Relaxed crystal structures

Na2PdH4 (I4/mmm), relaxed in PBE:
{"group": "I4/mmm", "cell": {"a": 5.338, "c": 6.61}, "sites": [["Na", "4d", 0, 0.5, 0.25], ["Pd", "2a", 0, 0, 0], ["H", "8h", 0.2187, 0.2187, 0]]}

NaBH4 (F-43m), relaxed in PBE:
{"group": "F-43m", "cell": {"a": 6.335}, "sites": [["Na", "4a", 0, 0, 0], ["B", "4c", 0.25, 0.25, 0.25], ["H", "16e", 0.3617, 0.3617, 0.3617]]}

NaBH4 (P63mc), relaxed in PBE:
{"group": "P6_3mc", "cell": {"a": 4.616, "c": 6.73}, "sites": [["Na", "2b", "1/3", "2/3", 0], ["B", "2b", "1/3", "2/3", 0.4055], ["H", "2b", "1/3", "2/3", 0.587], ["H", "6c", 0.1887, 0.3774, 0.3442]]}

NaBH4 (Cmc21), relaxed in PBE:
{"group": "Cmc2_1", "cell": {"a": 4.787, "b": 8.362, "c": 6.418}, "sites": [["Na", "4a", 0, 0.3467, 0], ["B", "4a", 0, 0.3218, 0.4517], ["H", "4a", 0, 0.3883, 0.6217], ["H", "4a", 0, 0.1764, 0.4774], ["H", "8b", 0.2092, 0.3628, 0.3547]]}

NaBH4 (Cc), relaxed in PBE:
{"group": "Cc", "cell": {"a": 4.806, "b": 8.307, "c": 6.433, "beta": 90.71}, "sites": [["Na", "4a", 0, 0.1534, 0], ["B", "4a", 0.0167, 0.1789, 0.4625], ["H", "4a", 0.0862, 0.1128, 0.6255], ["H", "4a", 0.2008, 0.1544, 0.3357], ["H", "4a", 0.2971, 0.3785, 0.8968], ["H", "4a", 0.4928, 0.1761, 0.9925]]}

NaSiH3 (R3m), relaxed in PBE:
{"group": "R3m", "cell": {"a": 4.752, "c": 14.179}, "sites": [["Na", "3a", 0, 0, 0], ["Si", "3a", 0, 0, 0.7922], ["H", "9b", 0.8424, 0.6848, 0.7333]]}

Na2ZnH4 (Fddd), relaxed in PBE:
{"group": "Fddd", "origin": 2, "cell": {"a": 6.066, "b": 12.265, "c": 9.876}, "sites": [["Na", "16g", 0.125, 0.125, 0.4381], ["Zn", "8a", 0.125, 0.125, 0.125], ["H", "32h", 0.965, 0.0529, 0.2279]]}

Na2ZnH4 (I-42d), relaxed in PBE:
{"group": "I-42d", "cell": {"a": 7.686, "c": 6.909}, "sites": [["Na", "8d", 0.2181, 0.25, 0.125], ["Zn", "4b", 0, 0, 0.5], ["H", "16e", 0.3216, 0.5323, 0.1317]]}

NaGaH4 (Cmcm), relaxed in PBE:
{"group": "Cmcm", "cell": {"a": 7.096, "b": 6.444, "c": 7.161}, "sites": [["Na", "4c", 0, 0.6578, 0.25], ["Ga", "4c", 0, 0.1619, 0.25], ["H", "8g", 0.1825, 0.0162, 0.25], ["H", "8f", 0, 0.3111, 0.0715]]}

NaBH4 (Ama2), relaxed in PBE:
{"group": "Ama2", "cell": {"a": 7.47, "b": 7.231, "c": 4.813}, "sites": [["Na", "4a", 0, 0, 0], ["B", "4b", 0.25, 0.2526, 0.2514], ["H", "4b", 0.25, 0.3038, 0.4945], ["H", "4b", 0.25, 0.0833, 0.2615], ["H", "8c", 0.1167, 0.3098, 0.1284]]}

NaBH4 (R-3m), relaxed in PBE:
{"group": "R-3m", "cell": {"a": 4.37, "c": 20.296}, "sites": [["Na", "3a", 0, 0, 0], ["Na", "3b", 0, 0, 0.5], ["B", "6c", 0, 0, 0.2476], ["H", "6c", 0, 0, 0.1872], ["H", "18h", 0.1523, 0.8477, 0.268]]}
